Relaxed surfaces of Sc6IrO12 (R-3)

Miller indices refer to the conventional cell with roughly a = 9.3 Å, c = 8.8 Å. A slab's termination, or an adsorbate's site, needn't be the most stable one. Unless it was free, the lattice is the bulk crystal's, which may come from another functional.

A (21-31) slab (4 Ir, 48 O and 24 Sc atoms), relaxed in r2SCAN:
76
Lattice="6.0738 0 0 2.8491 12.38 0 0 0 25.4392" pbc="T T F"
O 6.119 7.167 7.4
O 3.01 8.737 7.561
O 5.813 10.667 7.652
O 2.961 5.598 7.825
O 0.203 0.043 7.943
O 2.62 1.235 7.907
Sc 6.959 8.929 8.139
Sc 4.238 7.176 8.198
Sc 6.999 12.102 8.346
Ir 0.948 1.711 8.488
Sc 7.127 5.766 8.491
Sc 3.907 10.275 8.483
O 1.571 3.521 8.589
Sc 3.783 3.938 8.608
O 5.163 2.283 8.775
O 5.232 5.29 9.094
O 7.9 10.439 9.205
O 5.046 8.728 9.35
O 7.648 7.494 9.54
O 3.912 0.148 10.279
O 1.103 1.526 10.329
O 3.705 3.73 10.588
O 3.977 10.876 10.577
O 1.285 5.314 10.879
O 3.718 6.71 10.918
Sc 4.792 1.891 11.015
Sc 5.198 5.233 11.183
Sc 8.019 10.91 11.171
Ir 1.942 7.113 11.348
Sc 4.756 9.043 11.345
Sc 1.898 3.343 11.471
Sc 5.071 12.269 11.527
O 2.534 8.887 11.707
O 6.143 7.439 11.828
O 5.943 3.311 11.966
O 6.168 10.531 11.97
O 5.797 0.367 12.199
O 3.058 1.733 12.199
O 4.914 5.372 13.241
O 2.175 6.738 13.241
O 2.029 3.793 13.473
O 4.654 8.954 13.47
O 4.678 12.046 13.612
O 8.287 10.598 13.732
Sc 5.751 7.216 13.913
Sc 6.075 3.761 13.968
Sc 6.066 10.442 14.095
Ir 8.88 12.372 14.092
Sc 2.774 1.872 14.257
Sc 2.802 8.574 14.269
Sc 3.181 5.213 14.424
O 4.254 0.394 14.521
O 0.613 1.791 14.56
O 4.268 3.374 14.852
O 6.845 8.608 14.862
O 6.869 5.579 15.111
O 4.06 6.957 15.16
O 3.173 11.991 15.9
O 5.776 10.757 16.09
O 2.922 9.045 16.234
O 2.741 1.814 16.345
O 2.809 4.822 16.665
Sc 4.19 3.167 16.831
Sc 0.845 1.339 16.948
O 6.402 3.583 16.85
Ir 7.025 5.394 16.951
Sc 6.915 9.21 16.956
Sc 3.822 7.383 17.093
Sc 6.584 12.309 17.241
Sc 3.862 10.555 17.3
O 5.353 5.87 17.532
O 1.695 7.061 17.496
O 5.012 1.507 17.615
O 5.009 8.817 17.788
O 7.812 10.748 17.878
O 4.702 12.317 18.039

A (10-11) slab (2 Ir, 24 O and 12 Sc atoms), relaxed in r2SCAN:
38
Lattice="6.0738 0 0 0.9497 5.9991 0 0 0 25.7527" pbc="T T F"
O 1.814 1.731 7.476
O 4.323 0.206 7.568
Sc 6.194 0.983 7.874
O 1.384 4.816 8.178
Sc 5.399 4.478 8.474
O 5.018 2.527 8.678
Sc 3.173 1.392 8.788
O 3.784 5.254 9.527
O 0.637 0.736 9.87
Ir 1.981 4.845 9.986
O 2.285 2.994 10.145
O 6.159 4.444 10.438
Sc 5.718 2.318 10.816
O 4.016 1.219 10.916
O 2.538 5.025 11.803
Sc 4.705 5.399 11.831
Sc 2.841 2.489 12.191
O 0.822 1.955 12.429
O 4.672 3.351 12.379
O 2.976 0.707 13.322
O 6.149 5.31 13.372
Sc 0.957 0.173 13.56
Sc 6.117 3.262 13.92
O 2.21 3.636 13.947
O 5.856 1.443 14.835
Sc 4.154 0.344 14.934
O 4.663 4.217 15.312
O 2.463 5.667 15.606
Ir 2.767 3.816 15.765
O 3.162 1.926 15.881
O 0.963 3.408 16.223
Sc 0.625 1.27 16.963
O 4.854 0.135 17.072
Sc 5.422 4.183 17.277
O 3.364 3.846 17.573
Sc 3.677 1.68 17.877
O 5.549 2.456 18.183
O 1.985 0.931 18.275

A (0001) slab (12 Ir, 144 O and 72 Sc atoms), relaxed in r2SCAN with the first 76 atoms held:
228
Lattice="9.2368 0 0 0 15.9986 0 0 0 31.5013" pbc="T T F"
O 5.612 1.38 13.264
O 3.007 2.449 13.264
O 5.236 4.17 13.264
O 0.994 9.379 13.264
O 7.626 10.449 13.264
O 0.618 12.17 13.264
O 8.464 3.591 13.757
O 1.894 5.535 13.757
O 8.115 6.873 13.757
O 3.846 11.591 13.757
O 6.513 13.534 13.757
O 3.497 14.872 13.757
Sc 1.312 3.609 14.065
Sc 7.087 5.059 14.065
Sc 0.837 7.331 14.065
Sc 5.931 11.608 14.065
Sc 2.469 13.058 14.065
Sc 5.456 15.331 14.065
Ir 4.618 2.666 14.297
Ir 0 10.666 14.297
Sc 2.149 0.274 14.53
Sc 7.925 1.724 14.53
Sc 3.781 6.001 14.53
Sc 6.768 8.274 14.53
Sc 3.306 9.724 14.53
Sc 8.4 14 14.53
O 0.773 1.741 14.837
O 5.74 6.46 14.837
O 2.724 7.798 14.837
O 5.391 9.741 14.837
O 1.122 14.459 14.837
O 7.342 15.797 14.837
O 4.001 1.162 15.33
O 6.23 2.884 15.33
O 3.625 3.953 15.33
O 8.619 9.162 15.33
O 1.611 10.883 15.33
O 8.243 11.953 15.33
O 0.994 4.046 16.171
O 7.626 5.116 16.171
O 0.618 6.837 16.171
O 5.612 12.045 16.171
O 3.007 13.115 16.171
O 5.236 14.836 16.171
O 1.894 0.202 16.664
O 8.115 1.54 16.664
O 3.846 6.258 16.664
O 6.513 8.201 16.664
O 3.497 9.539 16.664
O 8.464 14.257 16.664
Sc 0.837 1.999 16.972
Sc 5.931 6.275 16.972
Sc 2.469 7.725 16.972
Sc 5.456 9.998 16.972
Sc 1.312 14.274 16.972
Sc 7.087 15.724 16.972
Ir 0 5.333 17.204
Ir 4.618 13.332 17.204
Sc 3.781 0.668 17.437
Sc 6.768 2.941 17.437
Sc 3.306 4.391 17.437
Sc 8.4 8.667 17.437
Sc 2.149 10.94 17.437
Sc 7.925 12.39 17.437
O 5.74 1.127 17.744
O 2.724 2.465 17.744
O 5.391 4.408 17.744
O 1.122 9.126 17.744
O 7.342 10.464 17.744
O 0.773 12.407 17.744
O 8.619 3.829 18.237
O 1.611 5.55 18.237
O 8.243 6.62 18.237
O 4.001 11.828 18.237
O 6.23 13.549 18.237
O 3.625 14.619 18.237
O 1.124 4.079 7.553
O 7.591 4.985 7.551
O 0.522 6.931 7.551
O 5.742 12.079 7.553
O 2.972 12.984 7.551
O 5.14 14.931 7.551
O 1.824 0.241 7.928
O 8.115 1.459 7.928
O 3.916 6.297 7.928
O 6.443 8.241 7.928
O 3.496 9.458 7.928
O 8.534 14.296 7.928
Sc 0.797 1.985 8.354
Ir 0 5.332 8.404
Sc 5.941 6.315 8.355
Sc 2.5 7.696 8.355
Sc 5.415 9.984 8.354
Ir 4.618 13.331 8.404
Sc 1.323 14.314 8.355
Sc 7.118 15.695 8.355
Sc 3.723 0.551 8.762
Sc 6.898 2.948 8.763
Sc 3.234 4.499 8.762
Sc 8.341 8.55 8.762
Sc 2.28 10.947 8.763
Sc 7.852 12.498 8.762
O 5.687 1.167 8.97
O 2.787 2.489 8.97
O 5.382 4.341 8.97
O 1.069 9.167 8.97
O 7.405 10.489 8.97
O 0.764 12.34 8.97
O 8.711 3.734 9.523
O 1.647 5.678 9.523
O 8.113 6.587 9.522
O 4.092 11.733 9.523
O 6.266 13.677 9.523
O 3.495 14.586 9.522
O 0.692 1.475 10.38
O 5.549 6.662 10.38
O 2.994 7.861 10.38
O 5.311 9.474 10.38
O 0.93 14.661 10.38
O 7.613 15.861 10.38
O 3.812 0.903 10.838
O 6.548 2.85 10.839
O 3.494 4.246 10.838
O 8.431 8.902 10.838
O 1.93 10.849 10.839
O 8.113 12.245 10.838
Sc 5.885 0.949 11.129
Sc 2.498 2.427 11.129
Sc 5.471 4.621 11.129
Sc 1.267 8.949 11.129
Sc 7.117 10.427 11.129
Sc 0.853 12.62 11.129
Ir 0 -0.001 11.431
Ir 4.619 7.999 11.431
Sc 8.428 3.348 11.613
Sc 2.123 5.625 11.612
Sc 7.922 7.025 11.613
Sc 3.81 11.347 11.613
Sc 6.742 13.625 11.613
Sc 3.303 15.025 11.613
O 1.142 3.797 11.932
O 7.336 5.111 11.932
O 0.759 7.09 11.932
O 5.761 11.797 11.932
O 2.717 13.11 11.932
O 5.377 15.089 11.933
O 1.605 0.156 12.444
O 8.299 1.311 12.444
O 3.952 6.53 12.444
O 6.224 8.156 12.444
O 3.681 9.311 12.444
O 8.57 14.53 12.444
O 0.667 1.469 19.058
O 5.556 6.688 19.057
O 3.013 7.843 19.057
O 5.285 9.468 19.058
O 0.938 14.687 19.058
O 7.631 15.842 19.057
O 3.86 0.91 19.569
O 6.52 2.888 19.569
O 3.476 4.202 19.569
O 8.478 8.909 19.569
O 1.901 10.887 19.569
O 8.095 12.201 19.569
Sc 5.933 0.974 19.889
Sc 2.495 2.374 19.889
Sc 5.427 4.652 19.889
Sc 1.315 8.973 19.889
Sc 7.113 10.373 19.889
Sc 0.809 12.651 19.888
Ir 0 0.001 20.071
Ir 4.618 8 20.071
Sc 8.384 3.378 20.373
Sc 2.12 5.572 20.373
Sc 7.97 7.05 20.373
Sc 3.766 11.377 20.373
Sc 6.738 13.571 20.373
Sc 3.352 15.049 20.373
O 1.124 3.753 20.664
O 7.307 5.15 20.663
O 0.806 7.097 20.663
O 5.743 11.753 20.664
O 2.688 13.149 20.663
O 5.425 15.096 20.663
O 1.624 0.138 21.121
O 8.306 1.338 21.122
O 3.926 6.525 21.121
O 6.242 8.137 21.121
O 3.688 9.337 21.121
O 8.544 14.524 21.121
O 5.742 1.412 21.979
O 2.971 2.322 21.979
O 5.144 4.266 21.978
O 1.123 9.412 21.979
O 7.589 10.321 21.979
O 0.526 12.265 21.978
O 8.473 3.659 22.531
O 1.832 5.51 22.531
O 8.168 6.832 22.531
O 3.855 11.658 22.531
O 6.45 13.509 22.531
O 3.55 14.831 22.531
Sc 1.384 3.5 22.739
Sc 6.957 5.051 22.738
Sc 0.896 7.448 22.739
Sc 6.003 11.5 22.739
Sc 2.339 13.051 22.738
Sc 5.514 15.448 22.739
Sc 2.119 0.304 23.147
Sc 7.914 1.684 23.147
Ir 4.618 2.667 23.097
Sc 3.821 6.014 23.147
Sc 6.737 8.303 23.147
Sc 3.296 9.684 23.147
Ir 0 10.667 23.097
Sc 8.44 14.014 23.147
O 0.703 1.702 23.573
O 5.741 6.541 23.573
O 2.794 7.758 23.573
O 5.321 9.702 23.573
O 1.122 14.54 23.573
O 7.412 15.757 23.573
O 4.096 1.068 23.95
O 3.494 3.92 23.949
O 8.715 9.067 23.95
O 8.113 11.919 23.949
O 6.265 3.014 23.95
O 1.646 11.014 23.95
